Relaxed crystal structures

MgV4O5 (C2/m), relaxed in r2SCAN:
{"group": "C2/m", "cell": {"a": 4.959, "b": 3.102, "c": 12.832, "beta": 100.23}, "sites": [["Mg", "2a", 0, 0, 0], ["V", "4i", 0.1952, 0, 0.601], ["V", "4i", 0.4166, 0, 0.1975], ["O", "2d", 0, 0.5, 0.5], ["O", "4i", 0.1095, 0, 0.2983], ["O", "4i", 0.2896, 0, 0.9059]]}
